Relaxed point defects in CaMgGa4Te8 (P-4)

Each is one defect in a periodic cell, named by the atoms that it adds and removes. Nearby atoms may have rearranged, and its site needn't be the most stable one. Unless it was free, the lattice is the bulk crystal's, which may come from another functional.

One Te vacancy (Ca4Ga16Mg4Te31, charge +2), relaxed in r2SCAN:
55
Lattice="-13.0083 0 0 0 -13.0083 0 -6.5042 -6.5042 11.4027" pbc="T T T"
Ga -9.851 -3.239 0.002
Ga -3.269 -9.772 0.105
Ca -6.436 -0.071 0.077
Ca -6.629 -6.486 0.196
Ca -12.86 -12.876 0.827
Te -8.542 -8.553 1.529
Te -1.829 -8.074 1.601
Te -11.27 -4.78 1.602
Te -8.304 -1.858 1.633
Te -4.65 -4.74 1.666
Te -1.89 -1.893 1.664
Te -4.688 -11.249 1.755
Ga -6.608 -9.864 2.889
Ga -13.067 -3.336 2.875
Ga -6.492 -3.296 2.884
Ga -13.391 -9.237 3.358
Te -11.476 -14.496 3.976
Te -14.423 -11.5 3.966
Te -5.111 -8.029 4.034
Te -8.061 -5.044 4.095
Te -5.047 -14.526 4.197
Te -8.191 -11.491 4.222
Te -11.399 -7.973 4.328
Te -14.51 -4.993 4.312
Mg -3.373 -9.756 5.496
Ga -12.9 -12.999 5.616
Mg -9.707 -3.241 5.565
Mg -3.286 -16.237 5.687
Ga -6.606 -13.021 5.706
Ga -6.545 -6.516 5.666
Mg -9.729 -9.768 5.924
Ga -12.966 -6.423 5.881
Te -14.511 -14.461 7.081
Te -5.021 -11.399 7.128
Te -14.601 -8.14 7.149
Te -4.999 -4.999 7.149
Te -8.075 -14.584 7.256
Te -11.528 -11.513 7.266
Te -7.933 -8.036 7.29
Te -11.297 -4.92 7.285
Ga -16.217 -12.884 8.317
Ga -16.361 -6.602 8.412
Ga -9.815 -13.068 8.56
Ga -9.594 -6.483 8.635
Te -14.552 -17.93 9.442
Te -17.609 -14.9 9.43
Te -8.311 -11.237 9.702
Te -11.196 -8.301 9.699
Te -14.861 -11.183 9.783
Te -11.273 -14.816 9.915
Te -17.849 -8.051 10.046
Te -8.142 -17.815 10.128
Ga -15.672 -16.038 10.672
Ca -6.376 -13.077 11.152
Ga -9.796 -9.81 11.336

One Te vacancy (Ca4Ga16Mg4Te31, charge -2), relaxed in r2SCAN:
55
Lattice="-13.0083 0 0 0 -13.0083 0 -6.5042 -6.5042 11.4027" pbc="T T T"
Ga -3.231 -9.72 0.094
Ca -13.002 -6.596 0.084
Ga -9.789 -3.164 0.053
Ca -6.686 -6.613 0.328
Ca -12.509 -12.503 0.864
Te -8.556 -8.715 1.434
Te -1.725 -1.72 1.504
Te -4.773 -11.292 1.602
Te -4.646 -4.651 1.573
Te -8.185 -1.718 1.6
Te -11.231 -4.658 1.682
Te -1.868 -8.263 1.774
Ga -12.751 -9.92 2.504
Ga -6.664 -9.855 2.785
Ga -13.085 -3.211 2.877
Ga -6.398 -3.186 2.881
Te -5.101 -8.07 4.002
Te -7.998 -4.962 4.035
Te -11.543 -14.42 4.082
Te -14.561 -11.494 4.081
Te -11.47 -8.065 4.13
Te -4.937 -14.523 4.299
Te -8.116 -11.504 4.263
Te -14.507 -4.914 4.304
Mg -3.278 -9.778 5.473
Mg -9.748 -3.211 5.518
Ga -6.516 -6.52 5.602
Ga -13.102 -12.914 5.674
Mg -9.785 -9.682 5.732
Ga -12.922 -6.552 5.716
Ga -6.541 -12.999 5.774
Mg -16.224 -16.247 5.883
Te -14.583 -8.136 7.12
Te -8.111 -14.588 7.218
Te -11.498 -11.463 7.217
Te -4.956 -11.399 7.193
Te -7.963 -8.019 7.209
Te -4.99 -5.06 7.162
Te -11.312 -4.948 7.195
Te -14.508 -14.445 7.29
Ga -9.84 -13.047 8.533
Ga -16.22 -6.567 8.458
Ga -16.325 -12.976 8.574
Ga -9.554 -6.414 8.58
Te -14.765 -17.655 9.388
Te -17.766 -14.81 9.728
Te -8.268 -11.29 9.733
Te -11.12 -8.252 9.676
Te -11.289 -14.783 9.898
Te -14.835 -11.209 9.902
Te -8.123 -17.782 10.086
Te -17.778 -7.995 10.085
Ca -13.056 -6.405 11.125
Ga -16.72 -16.971 11.276
Ga -9.682 -9.726 11.313

One Te vacancy (Ca4Ga16Mg4Te31, charge +1, atomic moments summing to 0.5 μB), loosely relaxed in r2SCAN:
55
Lattice="-13.0083 0 0 0 -13.0083 0 -6.5042 -6.5042 11.4027" pbc="T T T"
Ga -9.856 -3.226 0.007
Ca -6.452 -0.074 0.008
Ga -3.275 -9.723 0.08
Ca -6.644 -6.495 0.25
Ca -12.873 -12.73 0.992
Te -8.595 -8.57 1.521
Te -1.877 -8.1 1.582
Te -11.246 -4.787 1.604
Te -8.274 -1.861 1.633
Te -1.831 -1.897 1.611
Te -4.735 -11.233 1.694
Te -4.622 -4.741 1.657
Ga -6.639 -9.866 2.867
Ga -13.053 -3.35 2.867
Ga -6.442 -3.283 2.881
Ga -13.791 -9.025 3.836
Te -14.392 -11.636 3.866
Te -11.453 -14.529 3.986
Te -5.124 -8.05 4.016
Te -8.023 -5.042 4.078
Te -5.007 -14.526 4.216
Te -8.2 -11.495 4.221
Te -11.405 -8.003 4.266
Te -14.463 -4.99 4.341
Mg -3.281 -9.816 5.359
Ga -12.933 -13.027 5.583
Mg -9.684 -3.255 5.559
Mg -16.267 -16.255 5.719
Ga -6.593 -13.015 5.702
Ga -6.536 -6.537 5.668
Mg -9.764 -9.726 5.881
Ga -12.858 -6.444 5.866
Te -14.504 -14.471 7.12
Te -4.979 -11.368 7.069
Te -14.612 -8.154 7.109
Te -8.071 -14.59 7.241
Te -11.536 -11.518 7.219
Te -4.996 -5.014 7.157
Te -7.92 -8.059 7.292
Te -11.252 -4.903 7.309
Ga -16.219 -12.862 8.311
Ga -16.362 -6.642 8.412
Ga -9.846 -13.082 8.524
Ga -9.552 -6.478 8.638
Te -14.567 -17.906 9.384
Te -17.624 -14.875 9.418
Te -8.306 -11.283 9.677
Te -11.155 -8.313 9.689
Te -14.857 -11.179 9.799
Te -11.322 -14.797 9.887
Te -17.852 -7.968 10.146
Te -8.14 -17.818 10.154
Ga -15.676 -16.03 10.637
Ca -6.417 -13.136 11.235
Ga -9.751 -9.828 11.32

One Te vacancy (Ca4Ga16Mg4Te31, charge -1, atomic moments summing to 0.6 μB), relaxed in r2SCAN:
55
Lattice="-13.0083 0 0 0 -13.0083 0 -6.5042 -6.5042 11.4027" pbc="T T T"
Ca -13.028 -6.502 0.041
Ga -9.786 -3.172 0.035
Ga -10.326 -10.152 0.085
Ga -3.244 -9.754 0.069
Ca -6.662 -6.591 0.335
Ca -12.632 -12.535 0.825
Te -1.731 -1.753 1.528
Te -4.765 -11.289 1.622
Te -8.564 -8.615 1.558
Te -4.625 -4.656 1.576
Te -8.188 -1.724 1.579
Te -1.775 -8.32 1.72
Te -11.205 -4.679 1.674
Ga -12.661 -9.827 2.534
Ga -6.663 -9.878 2.823
Ga -13.059 -3.243 2.875
Ga -6.406 -3.192 2.86
Te -14.399 -11.485 4.007
Te -5.085 -8.074 3.978
Te -7.996 -4.96 4.037
Te -11.501 -14.473 4.081
Te -11.416 -8.032 4.156
Te -4.942 -14.522 4.264
Te -8.118 -11.533 4.269
Te -14.523 -4.953 4.257
Mg -3.224 -9.775 5.407
Ga -6.498 -6.508 5.581
Mg -9.745 -3.241 5.562
Ga -13.037 -12.98 5.665
Ga -12.977 -6.564 5.713
Mg -16.237 -16.253 5.807
Ga -6.526 -13.02 5.771
Mg -9.758 -9.717 5.761
Te -4.897 -11.407 7.132
Te -14.622 -8.113 7.148
Te -5 -5.028 7.147
Te -8.101 -14.59 7.233
Te -11.503 -11.485 7.216
Te -7.939 -8.02 7.187
Te -11.379 -4.981 7.206
Te -14.506 -14.492 7.256
Ga -16.276 -12.97 8.542
Ga -9.825 -13.043 8.535
Ga -16.307 -6.556 8.493
Ga -9.587 -6.46 8.542
Te -14.967 -17.67 9.675
Te -17.804 -14.761 9.71
Te -8.265 -11.241 9.677
Te -11.132 -8.292 9.651
Te -11.28 -14.776 9.908
Te -14.815 -11.214 9.887
Te -8.16 -17.809 10.042
Te -17.837 -8.037 10.081
Ca -13.018 -6.432 11.137
Ga -9.682 -9.73 11.302

One Ca vacancy (Ca3Ga16Mg4Te32, charge -2), relaxed in r2SCAN:
55
Lattice="-13.0083 0 0 0 -13.0083 0 -6.5042 -6.5042 11.4027" pbc="T T T"
Ga -9.856 -9.847 0.018
Ca -6.504 -6.495 0.008
Ga -3.157 -3.174 0.032
Ca -13.003 -6.49 0.085
Te -11.487 -11.353 1.338
Te -1.517 -1.659 1.331
Te -4.731 -11.231 1.632
Te -8.347 -8.342 1.606
Te -4.647 -4.683 1.634
Te -8.249 -1.783 1.603
Te -1.836 -8.311 1.666
Te -11.14 -4.685 1.659
Ga -12.971 -9.819 2.797
Ga -13.028 -3.186 2.789
Ga -6.541 -9.787 2.874
Ga -6.479 -3.24 2.878
Te -11.477 -14.532 4.17
Te -4.95 -14.533 4.19
Te -14.539 -11.475 4.173
Te -8.084 -11.492 4.189
Te -11.493 -8.064 4.165
Te -5.016 -8.053 4.168
Te -8.02 -4.965 4.171
Te -14.501 -4.927 4.172
Ga -13.011 -13.004 5.674
Ga -6.516 -13.008 5.702
Mg -16.241 -9.749 5.676
Mg -9.758 -9.731 5.722
Ga -12.999 -6.503 5.701
Ga -6.51 -6.499 5.712
Mg -16.248 -3.27 5.712
Mg -9.781 -3.258 5.683
Te -8.023 -14.583 7.219
Te -14.538 -14.516 7.221
Te -11.461 -11.51 7.218
Te -4.976 -11.45 7.205
Te -14.571 -8.015 7.225
Te -8.019 -8.035 7.229
Te -11.433 -5.005 7.239
Te -4.964 -4.98 7.208
Ga -16.273 -12.989 8.516
Ga -9.746 -13.05 8.524
Ga -16.324 -6.542 8.595
Ga -9.683 -6.483 8.613
Te -14.825 -17.663 9.718
Te -11.195 -8.358 9.736
Te -11.191 -14.86 9.792
Te -17.74 -14.769 9.774
Te -8.295 -11.253 9.768
Te -14.833 -11.166 9.766
Te -8.156 -17.991 10.064
Te -17.863 -8.025 10.051
Ca -12.999 -6.488 11.297
Ga -9.665 -16.352 11.375
Ga -16.34 -9.656 11.35

One Ca vacancy (Ca3Ga16Mg4Te32, charge -1, atomic moments summing to 0.6 μB), relaxed in r2SCAN:
55
Lattice="-13.0083 0 0 0 -13.0083 0 -6.5042 -6.5042 11.4027" pbc="T T T"
Ga -9.858 -9.814 -0.001
Ca -6.492 -6.491 0.01
Ga -9.805 -3.167 0.016
Ca -13.003 -6.5 0.1
Te -11.444 -11.375 1.338
Te -1.486 -1.65 1.288
Te -4.745 -11.241 1.642
Te -8.362 -8.333 1.607
Te -4.617 -4.666 1.635
Te -8.247 -1.761 1.638
Te -1.843 -8.328 1.664
Te -11.137 -4.703 1.691
Ga -13.006 -9.854 2.784
Ga -13.001 -3.183 2.802
Ga -6.556 -9.781 2.874
Ga -6.452 -3.23 2.887
Te -5.019 -8.039 4.141
Te -11.472 -14.513 4.17
Te -4.924 -14.52 4.197
Te -14.553 -11.51 4.168
Te -8.086 -11.488 4.193
Te -11.526 -8.114 4.172
Te -8.006 -4.963 4.151
Te -14.512 -4.909 4.167
Mg -3.24 -9.74 5.637
Mg -16.247 -16.268 5.748
Ga -13.011 -13.004 5.692
Ga -6.506 -12.988 5.703
Mg -9.765 -9.744 5.744
Ga -13.02 -6.502 5.697
Ga -6.514 -6.507 5.697
Mg -9.765 -3.253 5.657
Te -8.009 -14.581 7.208
Te -14.536 -14.504 7.25
Te -11.47 -11.511 7.24
Te -4.964 -11.422 7.204
Te -14.611 -8.006 7.232
Te -8.006 -8.046 7.226
Te -11.411 -5.015 7.212
Te -5.001 -4.97 7.212
Ga -9.743 -13.06 8.515
Ga -16.27 -12.961 8.526
Ga -16.357 -6.504 8.606
Ga -9.677 -6.502 8.6
Te -14.838 -17.66 9.712
Te -11.197 -8.363 9.719
Te -11.187 -14.873 9.779
Te -17.748 -14.756 9.756
Te -8.274 -11.26 9.753
Te -14.829 -11.129 9.775
Te -8.157 -17.999 10.078
Te -17.883 -8.085 10.057
Ca -13.001 -6.49 11.288
Ga -9.694 -16.358 11.386
Ga -9.661 -9.697 11.395

One Ga vacancy (Ca4Ga15Mg4Te32, charge -3), loosely relaxed in r2SCAN:
55
Lattice="-13.0083 0 0 0 -13.0083 0 -6.5042 -6.5042 11.4027" pbc="T T T"
Ca -12.838 -12.909 0.011
Ga -9.761 -3.265 0.019
Ga -3.254 -3.225 0.002
Ca -6.609 -6.521 0.059
Te -8.177 -8.586 1.402
Te -11.288 -10.916 1.484
Te -4.587 -11.27 1.646
Te -1.897 -8.251 1.642
Te -11.23 -4.752 1.65
Te -4.7 -4.699 1.637
Te -8.281 -1.773 1.639
Te -1.738 -1.762 1.578
Ga -13.124 -9.861 2.83
Ga -6.386 -9.647 2.796
Ga -13.014 -3.261 2.896
Ga -6.501 -3.24 2.911
Te -7.947 -11.436 4.093
Te -11.579 -8.047 4.105
Te -11.483 -14.528 4.174
Te -14.635 -11.539 4.223
Te -4.896 -7.978 4.216
Te -8.038 -4.978 4.183
Te -4.961 -14.583 4.266
Te -14.563 -4.915 4.268
Mg -9.769 -9.754 5.496
Mg -9.75 -16.245 5.705
Ga -13.047 -13.022 5.706
Ga -6.516 -12.955 5.682
Mg -3.25 -9.755 5.697
Ga -12.999 -6.52 5.696
Ga -6.483 -6.499 5.711
Mg -16.265 -16.261 5.916
Te -11.435 -11.464 7.132
Te -8.096 -8.058 7.142
Te -8.016 -14.514 7.222
Te -5.015 -11.399 7.179
Te -14.465 -8.134 7.173
Te -11.478 -4.965 7.224
Te -14.549 -14.463 7.306
Te -4.949 -5.084 7.299
Ga -9.767 -12.998 8.5
Ga -9.753 -6.507 8.501
Ga -16.367 -12.924 8.591
Ga -16.154 -6.647 8.57
Te -8.272 -17.719 9.738
Te -11.247 -14.772 9.763
Te -8.303 -11.221 9.794
Te -14.762 -11.116 9.75
Te -17.77 -8.419 9.757
Te -11.243 -8.254 9.811
Te -15.113 -17.817 9.912
Te -17.458 -14.732 9.943
Ca -19.46 -13.137 11.343
Ca -13.09 -19.343 11.369
Ga -9.756 -16.256 11.379

One interstitial Te atom (Ca4Ga16Mg4Te33, charge -2), loosely relaxed in r2SCAN:
57
Lattice="-13.0083 0 0 0 -13.0083 0 -6.5042 -6.5042 11.4027" pbc="T T T"
Ca -12.958 -6.929 0.035
Ga -3.269 -9.751 0.141
Ca -6.358 -6.493 0.129
Ga -9.708 -3.276 0.092
Ga -3.183 -3.284 0.071
Ca -12.441 -12.834 0.586
Te -12.252 -9.817 0.799
Te -9.475 -12.084 0.922
Te -4.875 -11.327 1.549
Te -8.342 -8.328 1.469
Te -11.243 -4.813 1.616
Te -1.671 -1.774 1.599
Te -7.997 -1.96 1.658
Te -2.323 -7.94 1.838
Te -4.469 -4.801 1.806
Ga -6.656 -9.854 2.805
Ga -13.004 -3.304 2.896
Ga -13.423 -9.382 3.012
Ga -6.333 -3.416 3.041
Te -11.381 -14.51 4.028
Te -14.563 -11.47 4.103
Te -5.189 -8.108 4.178
Te -11.522 -8.026 4.249
Te -8.062 -5.065 4.191
Te -8.055 -11.534 4.319
Te -4.876 -14.688 4.434
Te -14.477 -4.901 4.402
Ga -12.845 -12.891 5.553
Mg -3.304 -9.742 5.574
Mg -9.671 -3.24 5.648
Ga -6.426 -13.019 5.782
Mg -9.746 -9.737 5.76
Ga -6.67 -6.643 5.776
Ga -12.931 -6.482 5.833
Mg -16.156 -16.349 6.201
Te -14.323 -14.336 7.114
Te -11.426 -11.453 7.235
Te -4.91 -11.38 7.215
Te -14.545 -8.143 7.152
Te -5.1 -5.161 7.247
Te -8.018 -14.56 7.272
Te -11.268 -5.006 7.255
Te -8.068 -8.16 7.374
Ga -16.031 -12.807 8.391
Ga -16.282 -6.623 8.463
Ga -9.747 -13.04 8.566
Ga -9.695 -6.561 8.742
Te -14.662 -17.585 8.886
Te -17.461 -14.694 9.413
Te -11.219 -14.878 9.77
Te -8.233 -11.349 9.894
Te -14.652 -11.145 9.87
Te -11.247 -8.382 9.882
Te -17.728 -8.33 9.89
Te -8.213 -17.911 10.138
Ga -15.985 -16.365 10.984
Ca -13.315 -6.384 11.067

One interstitial Te atom (Ca4Ga16Mg4Te33, charge -1, atomic moments summing to 0.6 μB), relaxed in r2SCAN:
57
Lattice="-13.0083 0 0 0 -13.0083 0 -6.5042 -6.5042 11.4027" pbc="T T T"
Ga -9.728 -3.322 0.046
Ga -3.17 -3.24 0.045
Ga -3.32 -9.78 0.1
Ca -12.891 -6.95 0.064
Ca -6.334 -6.447 0.13
Ca -12.644 -12.886 0.207
Te -9.814 -11.915 1
Te -12.297 -9.949 0.954
Te -8.268 -8.344 1.467
Te -4.827 -11.332 1.619
Te -11.244 -4.808 1.617
Te -1.679 -1.738 1.602
Te -8.165 -1.967 1.713
Te -2.258 -8.025 1.795
Te -4.483 -4.719 1.79
Ga -6.589 -9.829 2.867
Ga -12.983 -3.263 2.885
Ga -6.36 -3.358 3.007
Ga -13.472 -9.473 3.161
Te -11.391 -14.495 4.075
Te -14.632 -11.52 4.236
Te -11.53 -8.056 4.236
Te -5.098 -8.098 4.222
Te -8.005 -5.05 4.196
Te -4.917 -14.581 4.326
Te -8.05 -11.504 4.316
Te -14.478 -4.908 4.321
Ga -12.871 -12.943 5.631
Mg -9.641 -3.211 5.616
Mg -3.316 -9.761 5.709
Ga -6.455 -13.001 5.796
Mg -9.755 -9.741 5.779
Ga -6.584 -6.6 5.79
Ga -12.93 -6.463 5.775
Mg -16.229 -16.278 5.928
Te -14.381 -14.437 7.13
Te -14.48 -8.123 7.146
Te -11.261 -4.982 7.155
Te -7.995 -14.564 7.282
Te -11.428 -11.471 7.271
Te -4.952 -11.432 7.295
Te -4.997 -5.102 7.263
Te -8.045 -8.125 7.354
Ga -16.065 -12.889 8.414
Ga -16.177 -6.596 8.457
Ga -9.729 -13.044 8.582
Ga -9.742 -6.548 8.641
Te -14.448 -17.68 9.032
Te -17.434 -14.81 9.494
Te -11.245 -14.861 9.77
Te -14.666 -11.182 9.832
Te -17.651 -8.366 9.771
Te -8.217 -11.362 9.929
Te -11.261 -8.301 9.905
Te -8.301 -17.829 9.962
Ga -15.76 -16.349 10.907
Ca -13.346 -19.426 11.304

One interstitial Ca atom (Ca5Ga16Mg4Te32, charge +2), loosely relaxed in r2SCAN:
57
Lattice="-13.0083 0 0 0 -13.0083 0 -6.5042 -6.5042 11.4027" pbc="T T T"
Ga -3.421 -9.728 0.031
Ga -3.078 -3.291 0.122
Ca -6.576 -6.527 0.446
Ca -12.909 -6.479 0.478
Te -11.745 -11.255 1.18
Te -7.719 -1.75 1.151
Te -4.796 -11.343 1.603
Te -8.528 -8.5 1.704
Te -1.966 -8.332 1.709
Te -10.972 -4.494 1.743
Te -1.702 -1.676 1.687
Te -4.547 -4.702 1.775
Ca -9.792 -13.091 2.606
Ga -6.574 -9.848 2.825
Ga -13.203 -9.818 2.921
Ga -12.947 -3.191 2.896
Ga -6.326 -3.189 2.953
Te -5.058 -8.06 4.044
Te -11.534 -8.111 4.079
Te -14.484 -4.968 4.106
Te -8.015 -4.862 4.141
Te -4.908 -14.445 4.268
Te -14.605 -11.562 4.259
Te -8.001 -11.407 4.443
Te -11.54 -14.664 4.552
Ga -13.055 -6.582 5.62
Ga -6.493 -6.471 5.59
Mg -3.323 -9.752 5.656
Mg -16.202 -3.248 5.694
Mg -9.827 -9.658 5.824
Ga -6.449 -13.061 5.881
Ga -13.066 -12.904 5.91
Mg -9.674 -16.369 5.963
Te -4.989 -4.979 7.133
Te -14.548 -8.085 7.171
Te -7.951 -7.979 7.211
Te -11.564 -5.12 7.249
Te -14.56 -14.54 7.31
Te -11.447 -11.417 7.342
Te -4.969 -11.419 7.292
Te -8.035 -14.526 7.36
Ga -16.274 -6.515 8.387
Ga -9.744 -6.554 8.49
Ga -16.294 -13 8.579
Ga -9.744 -12.971 8.681
Te -14.993 -17.603 9.635
Te -8.485 -17.539 9.636
Te -11.012 -8.493 9.735
Te -17.566 -8.362 9.727
Te -17.909 -14.672 9.808
Te -14.677 -11.355 9.828
Te -11.371 -14.673 9.891
Te -8.132 -11.309 9.953
Ca -12.682 -6.193 10.632
Ca -6.855 -6.763 10.749
Ga -16.468 -16.246 11.291
Ga -16.056 -9.746 11.323

One interstitial Ca atom (Ca5Ga16Mg4Te32, charge +1, atomic moments summing to 0.5 μB), relaxed in r2SCAN:
57
Lattice="-13.0083 0 0 0 -13.0083 0 -6.5042 -6.5042 11.4027" pbc="T T T"
Ga -3.404 -9.723 0.003
Ga -3.067 -3.305 0.115
Ca -6.581 -6.523 0.441
Ca -12.898 -6.463 0.513
Te -11.746 -11.243 1.183
Te -7.726 -1.757 1.163
Te -4.798 -11.332 1.569
Te -8.52 -8.512 1.699
Te -1.967 -8.33 1.712
Te -10.98 -4.448 1.742
Te -1.695 -1.689 1.675
Te -4.555 -4.695 1.773
Ca -9.798 -13.092 2.599
Ga -6.564 -9.853 2.837
Ga -13.209 -9.819 2.94
Ga -12.972 -3.21 2.954
Ga -6.317 -3.173 2.985
Te -5.045 -8.047 4.045
Te -11.52 -8.096 4.072
Te -14.567 -5.001 4.135
Te -8.047 -4.864 4.152
Te -4.846 -14.425 4.271
Te -14.628 -11.572 4.274
Te -8.019 -11.416 4.448
Te -11.511 -14.642 4.566
Ga -13.066 -6.579 5.611
Ga -6.515 -6.475 5.584
Mg -16.217 -16.27 5.728
Mg -3.326 -9.752 5.663
Mg -9.836 -9.661 5.821
Ga -6.433 -13.064 5.864
Ga -13.066 -12.912 5.912
Mg -9.675 -16.37 5.985
Te -5.017 -4.988 7.144
Te -14.55 -8.086 7.168
Te -7.96 -7.995 7.206
Te -14.559 -14.548 7.317
Te -11.449 -11.417 7.342
Te -4.968 -11.422 7.294
Te -11.576 -5.118 7.252
Te -8.027 -14.512 7.354
Ga -16.28 -6.517 8.385
Ga -9.741 -6.55 8.48
Ga -16.285 -13.001 8.583
Ga -9.741 -12.971 8.691
Te -14.966 -17.594 9.582
Te -8.462 -17.534 9.589
Te -11 -8.482 9.737
Te -17.578 -8.35 9.722
Te -17.913 -14.653 9.826
Te -14.621 -11.366 9.772
Te -11.389 -14.669 9.886
Te -8.103 -11.314 9.946
Ca -12.719 -6.227 10.649
Ca -6.853 -6.752 10.755
Ga -16.452 -16.26 11.27
Ga -16.037 -9.771 11.287

One interstitial Mg atom (Ca4Ga16Mg5Te32, charge +2), relaxed in r2SCAN:
57
Lattice="-13.0083 0 0 0 -13.0083 0 -6.5042 -6.5042 11.4027" pbc="T T T"
Ga -3.183 -3.201 0.043
Ga -3.459 -9.707 0.069
Ca -12.992 -6.488 0.274
Ca -6.592 -6.527 0.52
Te -11.561 -11.391 1.299
Te -8.085 -1.669 1.416
Te -1.743 -1.622 1.584
Te -4.797 -11.324 1.676
Te -8.542 -8.522 1.705
Te -1.905 -8.352 1.701
Te -11.114 -4.563 1.712
Te -4.648 -4.568 1.742
Ga -13.022 -3.154 2.825
Mg -9.833 -12.996 2.852
Ga -13.14 -9.856 2.904
Ga -6.626 -9.87 2.863
Ga -6.437 -3.135 3.001
Te -11.539 -8.099 4.077
Te -5.118 -8.073 4.078
Te -14.554 -4.902 4.088
Te -8.06 -4.889 4.135
Te -14.621 -11.552 4.222
Te -4.974 -14.43 4.305
Te -11.534 -14.579 4.418
Te -8.1 -11.44 4.456
Ga -13.078 -6.527 5.561
Ga -6.536 -6.464 5.627
Mg -16.245 -16.236 5.725
Mg -3.343 -9.757 5.652
Mg -9.721 -16.33 5.872
Ga -6.516 -13.065 5.924
Ga -13.09 -12.9 5.852
Mg -9.882 -9.637 5.861
Te -14.558 -8.057 7.102
Te -8.023 -7.94 7.248
Te -11.597 -5.031 7.168
Te -5.006 -4.986 7.166
Te -14.555 -14.526 7.292
Te -11.523 -11.42 7.328
Te -4.992 -11.438 7.313
Te -8.106 -14.538 7.386
Ga -16.25 -6.517 8.386
Ga -9.846 -6.472 8.486
Ga -16.275 -12.999 8.601
Ga -9.844 -12.977 8.672
Te -14.908 -17.615 9.594
Te -17.584 -8.397 9.646
Te -8.541 -17.542 9.697
Te -11.166 -8.408 9.694
Te -17.859 -14.754 9.788
Te -11.434 -14.678 9.929
Te -14.702 -11.334 9.914
Te -8.258 -11.254 9.885
Ca -6.765 -6.7 10.723
Ca -12.884 -6.325 10.966
Ga -16.406 -16.325 11.288
Ga -16.188 -9.757 11.361

One interstitial Mg atom (Ca4Ga16Mg5Te32, charge +1, atomic moments summing to 0.6 μB), relaxed in r2SCAN:
57
Lattice="-13.0083 0 0 0 -13.0083 0 -6.5042 -6.5042 11.4027" pbc="T T T"
Ga -3.173 -3.253 0.043
Ga -3.438 -9.677 0.073
Ca -13.016 -6.515 0.29
Ca -6.58 -6.48 0.502
Te -11.515 -11.355 1.321
Te -8.109 -1.681 1.444
Te -4.811 -11.303 1.643
Te -8.522 -8.523 1.646
Te -1.728 -1.647 1.56
Te -1.911 -8.358 1.746
Te -11.127 -4.558 1.677
Te -4.63 -4.572 1.764
Mg -9.83 -12.993 2.844
Ga -13.014 -3.154 2.833
Ga -6.629 -9.854 2.851
Ga -13.132 -9.862 3.02
Ga -6.436 -3.157 3.117
Te -5.139 -8.075 4.098
Te -11.453 -7.996 4.077
Te -8.185 -5.005 4.129
Te -14.535 -4.885 4.122
Te -14.739 -11.624 4.225
Te -4.856 -14.346 4.276
Te -11.54 -14.576 4.422
Te -8.093 -11.429 4.447
Ga -13.037 -6.515 5.574
Ga -6.61 -6.488 5.63
Mg -16.239 -16.199 5.741
Mg -3.379 -9.79 5.653
Ga -13.135 -12.896 5.847
Mg -9.873 -9.602 5.846
Ga -6.47 -13.069 5.884
Mg -9.743 -3.363 5.854
Te -14.558 -8.082 7.057
Te -5.022 -4.993 7.119
Te -11.607 -5.024 7.225
Te -8.094 -14.554 7.323
Te -14.545 -14.522 7.34
Te -11.515 -11.415 7.292
Te -5.02 -11.436 7.344
Te -8.027 -7.966 7.309
Ga -16.257 -6.536 8.322
Ga -9.851 -6.485 8.521
Ga -16.285 -12.99 8.613
Ga -9.821 -12.985 8.625
Te -14.882 -17.646 9.504
Te -17.609 -8.38 9.61
Te -8.533 -17.538 9.703
Te -11.171 -8.411 9.735
Te -17.854 -14.75 9.799
Te -8.234 -11.271 9.846
Te -11.413 -14.651 9.925
Te -14.715 -11.3 9.9
Ca -6.711 -6.633 10.784
Ca -12.934 -6.356 10.995
Ga -16.369 -16.367 11.235
Ga -16.203 -9.713 11.345

One interstitial Ga atom (Ca4Ga17Mg4Te32, charge +3), relaxed in r2SCAN:
57
Lattice="-13.0083 0 0 0 -13.0083 0 -6.5042 -6.5042 11.4027" pbc="T T T"
Ga -3.343 -9.77 0.076
Ga -3.187 -3.249 0.089
Ca -12.923 -6.51 0.227
Ca -6.602 -6.487 0.224
Te -11.337 -11.402 1.435
Te -8.152 -1.597 1.413
Te -8.436 -8.48 1.645
Te -4.707 -11.363 1.693
Te -1.783 -8.396 1.694
Te -4.726 -4.629 1.72
Te -11.07 -4.549 1.661
Te -1.803 -1.674 1.704
Ga -6.564 -9.881 2.789
Ga -12.957 -3.159 2.801
Ga -9.745 -13.021 2.888
Ga -13.04 -9.822 3.006
Ga -6.475 -3.18 3.017
Te -11.448 -8.05 4.112
Te -5.095 -8.138 4.089
Te -14.452 -4.88 4.113
Te -8.093 -4.931 4.126
Te -4.972 -14.455 4.237
Te -14.529 -11.56 4.232
Te -11.388 -14.54 4.387
Te -8.117 -11.496 4.389
Ga -13.025 -6.522 5.613
Ga -6.524 -6.493 5.593
Mg -16.209 -16.229 5.679
Mg -3.304 -9.784 5.651
Mg -9.633 -16.377 5.933
Ga -6.499 -13.138 5.883
Ga -13.001 -12.882 5.874
Mg -9.878 -9.638 5.885
Te -14.539 -8.064 7.105
Te -4.997 -4.965 7.079
Te -7.983 -7.993 7.218
Te -11.532 -5.046 7.23
Te -14.494 -14.53 7.266
Te -5.005 -11.473 7.254
Te -8.031 -14.575 7.415
Te -11.456 -11.438 7.384
Ga -16.281 -6.515 8.311
Ga -16.257 -13.002 8.542
Ga -9.766 -6.534 8.51
Ga -9.751 -13.001 8.696
Te -14.876 -17.652 9.515
Te -17.691 -8.339 9.573
Te -8.416 -17.619 9.715
Te -11.143 -8.426 9.739
Te -17.787 -14.799 9.769
Te -14.749 -11.195 9.772
Te -11.306 -14.757 9.908
Te -8.217 -11.241 9.913
Ca -12.823 -6.27 10.943
Ca -6.702 -6.679 11.017
Ga -16.261 -16.325 11.249
Ga -16.277 -9.685 11.266
